Relaxed structures from a DFT study of one Mo atom on free-standing monolayer 1H-MoS2 with two S vacancies, one in each face and as close as they can be

They can include metastable forms and reference structures, such as a clean host or a free molecule. Learned potentials proposed many of the starting structures, and made any amorphous part.

A slab (Mo28S52), relaxed in r2SCAN+rVV10:
80
Lattice="14.2758 8.2421 0 -14.2758 8.2421 0 0 0 17" pbc="T T F"
S -4.748 2.741 6.819
S -1.542 2.706 6.791
S 1.54 2.706 6.79
S 4.746 2.741 6.818
S -9.52 5.496 6.82
S -6.341 5.494 6.827
S -3.164 5.478 6.825
S -0.001 5.491 6.821
S 3.163 5.479 6.824
S 6.338 5.494 6.826
S 9.516 5.495 6.818
S -11.161 8.224 6.789
S -7.949 8.243 6.823
S -4.758 8.241 6.831
S -1.587 8.245 6.827
S 1.586 8.246 6.827
S 4.757 8.243 6.831
S 7.946 8.244 6.823
S 11.157 8.223 6.789
S -6.349 10.986 6.826
S -3.163 11.003 6.824
S -0.001 11.003 6.82
S 3.161 11.005 6.825
S 6.346 10.988 6.827
S -1.577 13.794 6.788
S 1.572 13.796 6.79
Mo 1.508 0.869 8.329
Mo 12.766 9.11 8.327
Mo -0.004 14.745 8.326
Mo -3.152 3.633 8.37
Mo 0 3.637 8.366
Mo 3.151 3.634 8.369
Mo -6.338 3.659 8.38
Mo 6.335 3.658 8.378
Mo -11.125 6.424 8.365
Mo -7.938 6.412 8.378
Mo -4.751 6.402 8.383
Mo -1.584 6.404 8.379
Mo 1.583 6.405 8.379
Mo 4.75 6.403 8.382
Mo 7.935 6.411 8.377
Mo 11.12 6.422 8.362
Mo -9.553 9.155 8.368
Mo -6.356 9.155 8.382
Mo -3.17 9.168 8.383
Mo 0 9.167 8.38
Mo 3.168 9.169 8.383
Mo 6.354 9.156 8.382
Mo 9.55 9.155 8.369
Mo -4.757 11.909 8.377
Mo -1.573 11.937 8.369
Mo 1.57 11.939 8.37
Mo 4.754 11.911 8.378
S -1.532 2.643 9.926
S 1.533 2.645 9.925
S -4.741 2.736 9.925
S 4.739 2.736 9.924
S -9.532 5.504 9.926
S -6.345 5.493 9.935
S -3.16 5.468 9.932
S 0 5.477 9.927
S 3.159 5.468 9.931
S 6.342 5.493 9.934
S 9.528 5.502 9.924
S -11.217 8.247 9.924
S -7.96 8.244 9.93
S -4.759 8.242 9.934
S -1.585 8.243 9.935
S 1.585 8.244 9.935
S 4.758 8.243 9.934
S 7.958 8.244 9.93
S 11.214 8.244 9.923
S -6.348 10.989 9.934
S -3.158 11.013 9.931
S -0.001 11.012 9.925
S 3.155 11.015 9.932
S 6.346 10.99 9.935
S -1.53 13.836 9.923
S 1.523 13.839 9.925
Mo -0.006 16.477 10.212
